Relaxed crystal structures

ZnGa2O4 (R3m), relaxed in r2SCAN:
{"group": "R3m", "cell": {"a": 5.894, "c": 28.806}, "sites": [["Zn", "3a", 0, 0, 0], ["Zn", "3a", 0, 0, 0.3115], ["Zn", "3a", 0, 0, 0.8133], ["Zn", "3a", 0, 0, 0.1899], ["Ga", "3a", 0, 0, 0.6899], ["Ga", "3a", 0, 0, 0.5017], ["Ga", "9b", 0.1679, 0.8321, 0.0846], ["Ga", "9b", 0.1688, 0.8312, 0.5846], ["O", "3a", 0, 0, 0.3813], ["O", "3a", 0, 0, 0.6245], ["O", "3a", 0, 0, 0.8808], ["O", "3a", 0, 0, 0.1193], ["O", "9b", 0.8388, 0.1612, 0.0463], ["O", "9b", 0.1552, 0.8448, 0.9549], ["O", "9b", 0.8504, 0.1496, 0.5451], ["O", "9b", 0.1505, 0.8495, 0.4578]]}

MgGa2O4 (R3m), relaxed in r2SCAN:
{"group": "R3m", "cell": {"a": 5.888, "c": 28.908}, "sites": [["Mg", "3a", 0, 0, 0], ["Mg", "3a", 0, 0, 0.3111], ["Mg", "3a", 0, 0, 0.8102], ["Mg", "3a", 0, 0, 0.6879], ["Ga", "3a", 0, 0, 0.1873], ["Ga", "3a", 0, 0, 0.4972], ["Ga", "9b", 0.1673, 0.8327, 0.0817], ["Ga", "9b", 0.1702, 0.8298, 0.5837], ["O", "3a", 0, 0, 0.3793], ["O", "3a", 0, 0, 0.6167], ["O", "3a", 0, 0, 0.8787], ["O", "3a", 0, 0, 0.123], ["O", "9b", 0.8455, 0.1545, 0.0459], ["O", "9b", 0.1554, 0.8446, 0.9534], ["O", "9b", 0.8439, 0.1561, 0.5412], ["O", "9b", 0.1505, 0.8495, 0.456]]}

CaZnGa2O5 (Cmcm), relaxed in r2SCAN:
{"group": "Cmcm", "cell": {"a": 2.994, "b": 10.124, "c": 12.289}, "sites": [["Ca", "4c", 0, 0.5278, 0.25], ["Zn", "4a", 0, 0, 0], ["Ga", "8f", 0, 0.2733, 0.1088], ["O", "4c", 0, 0.1966, 0.25], ["O", "8f", 0, 0.345, 0.5521], ["O", "8f", 0, 0.0966, 0.6347]]}
